Relaxed structures: Pnma CaH2(011) on R-3m LaCuO2(01-12)

1 cell of CaH2(011) on 2 of LaCuO2(01-12), with [100] along [01-1-1]; the film is strained by +2.9% and +0.4% in the plane and −0.4% along its normal. The learned potential PET-MAD placed the film on the substrate, for up to three pairs of terminations. DFT then relaxed up to 6 Å on each side of the interface, with the rest of the substrate held and the rest of the film rigid, and the same atoms of each slab alone.

The interface (24 Ca, 12 Cu, 48 H, 12 La and 24 O atoms), relaxed in r2SCAN+rVV10:
120
Lattice="0 6.0539 0 -7.6638 0 0 0 0 50.4" pbc="T T F"
O -7.66 4.649 7.411
O -3.828 4.649 7.411
La -5.744 5.849 7.896
La -1.912 5.849 7.896
Cu -7.657 2.964 7.987
Cu -3.825 2.964 7.987
O -7.659 1.242 8.491
O -3.827 1.242 8.491
O -5.743 5.856 10.245
O -1.911 5.856 10.245
La -3.832 1.182 10.889
La 0 1.182 10.889
Cu -5.744 4.185 10.915
Cu -1.912 4.185 10.915
O -5.747 2.508 11.56
O -1.915 2.508 11.56
O -3.832 1.064 13.323
O 0 1.064 13.323
La -5.748 2.416 13.981
La -1.916 2.416 13.981
Cu -3.832 5.443 13.981
Cu 0 5.443 13.981
O -3.832 3.768 14.638
O 0 3.768 14.638
O -5.748 2.276 16.412
O -1.916 2.276 16.412
Cu -5.748 0.602 17.07
Cu -1.916 0.602 17.07
La -3.832 3.629 17.07
La 0 3.629 17.07
O -5.748 4.981 17.727
O -1.916 4.981 17.727
O -3.817 3.543 19.54
O -0.013 3.577 19.517
La -5.75 4.943 20.143
La -1.91 4.981 20.135
Cu -3.83 1.906 20.301
Cu -0.001 1.94 20.255
O -3.841 0.208 20.939
O -7.649 0.26 20.896
O -5.797 4.604 22.489
O -1.841 4.67 22.517
Cu -1.916 2.934 22.915
Cu -5.699 2.87 22.98
La -7.654 0.003 23.274
La -3.834 5.809 23.294
O -2.063 1.307 23.619
O -5.668 1.266 23.842
H -4.11 3.646 25.215
H -6.537 4.742 25.509
H -0.27 0.93 25.558
H -2.619 5.752 25.677
Ca -2.308 2.026 25.777
Ca -6.142 2.358 25.816
H -4.296 1.439 26.758
H -0.498 3.021 26.769
Ca -4.504 5.224 26.859
Ca -0.655 5.247 26.897
H -6.601 0.503 27.818
H -2.825 3.918 27.813
H -1.917 0.883 28.122
H -5.761 3.562 28.071
H -4.25 5.911 28.948
Ca -4.006 2.126 29.004
Ca -0.187 2.313 29.005
H -0.417 4.582 28.973
Ca -2.37 5.154 29.918
Ca -6.194 5.351 29.919
H -5.943 1.605 30.025
H -2.113 2.853 30.03
H -0.637 0.541 30.799
H -4.471 3.908 30.797
H -3.556 0.884 31.27
H -7.391 3.568 31.268
H -2.081 4.603 32.041
H -5.909 5.909 32.04
Ca -5.667 2.157 32.171
Ca -1.832 2.298 32.172
Ca -4.014 5.185 33.019
Ca -0.179 5.324 33.019
H -7.6 1.567 33.152
H -3.766 2.878 33.152
H -2.288 0.541 33.924
H -6.122 3.908 33.922
H -5.206 0.884 34.395
H -1.378 3.568 34.393
H -3.731 4.603 35.165
H -7.559 5.909 35.165
Ca -7.317 2.157 35.296
Ca -3.483 2.298 35.297
Ca -5.664 5.185 36.144
Ca -1.829 5.324 36.144
H -1.586 1.567 36.277
H -5.416 2.878 36.277
H -3.938 0.541 37.049
H -0.108 3.908 37.047
H -6.856 0.884 37.52
H -3.028 3.568 37.518
H -5.398 4.607 38.252
H -1.564 5.897 38.252
Ca -1.338 2.126 38.433
Ca -5.17 2.326 38.433
Ca -7.334 5.12 39.265
Ca -3.502 5.386 39.264
H -3.285 1.621 39.411
H -7.116 2.832 39.409
H -5.634 0.487 40.167
H -1.802 3.962 40.165
H -0.851 0.709 40.514
H -4.684 3.74 40.511
H -3.216 0.074 41.447
H -7.048 4.374 41.447
Ca -7.011 2.106 41.579
Ca -3.181 2.345 41.58
Ca -1.365 5.085 42.296
Ca -5.197 5.42 42.297
H -5.048 1.638 42.574
H -1.213 2.812 42.572
H -7.258 0.225 43.022
H -3.427 4.223 43.023

The strained slab of Pnma CaH2(011) alone (24 Ca and 48 H atoms), relaxed in r2SCAN+rVV10:
72
Lattice="0 6.0539 0 -7.6638 0 0 0 0 32" pbc="T T F"
H -0.254 1.19 7.165
H -4.085 3.282 7.165
H -6.292 4.676 7.579
H -2.46 5.851 7.579
Ca -2.307 2.068 7.871
Ca -6.139 2.404 7.871
Ca -4.326 5.144 8.586
Ca -0.494 5.383 8.586
H -4.299 1.353 8.689
H -0.467 3.119 8.689
H -6.652 0.717 9.636
H -2.82 3.755 9.636
H -1.877 0.94 9.97
H -5.709 3.532 9.969
H -0.386 4.661 10.74
H -4.218 5.865 10.741
Ca -4.009 2.099 10.898
Ca -0.178 2.373 10.897
Ca -2.334 5.157 11.741
Ca -6.167 5.369 11.74
H -5.944 1.593 11.892
H -2.111 2.879 11.893
H -0.644 0.55 12.64
H -4.478 3.917 12.639
H -3.562 0.893 13.111
H -7.398 3.577 13.109
H -2.087 4.612 13.882
H -5.915 5.918 13.881
Ca -5.674 2.166 14.012
Ca -1.839 2.307 14.013
Ca -4.02 5.194 14.861
Ca -0.185 5.333 14.86
H -7.606 1.576 14.993
H -3.773 2.887 14.993
H -2.294 0.55 15.765
H -6.128 3.917 15.763
H -5.212 0.893 16.236
H -1.384 3.577 16.234
H -3.737 4.612 17.006
H -7.565 5.918 17.006
Ca -7.324 2.166 17.137
Ca -3.489 2.307 17.138
Ca -5.67 5.194 17.985
Ca -1.835 5.333 17.985
H -1.593 1.576 18.118
H -5.423 2.887 18.118
H -3.944 0.55 18.89
H -0.114 3.917 18.888
H -6.862 0.893 19.361
H -3.034 3.577 19.359
H -5.405 4.616 20.093
H -1.571 5.906 20.093
Ca -1.344 2.135 20.274
Ca -5.176 2.335 20.274
Ca -7.34 5.129 21.106
Ca -3.508 5.395 21.105
H -3.291 1.63 21.252
H -7.123 2.841 21.25
H -5.641 0.496 22.009
H -1.808 3.971 22.006
H -0.858 0.718 22.355
H -4.691 3.749 22.352
H -3.222 0.083 23.288
H -7.055 4.383 23.288
Ca -7.018 2.115 23.42
Ca -3.187 2.354 23.421
Ca -1.371 5.094 24.137
Ca -5.203 5.428 24.138
H -5.054 1.647 24.415
H -1.22 2.821 24.413
H -7.264 0.234 24.863
H -3.433 4.232 24.864
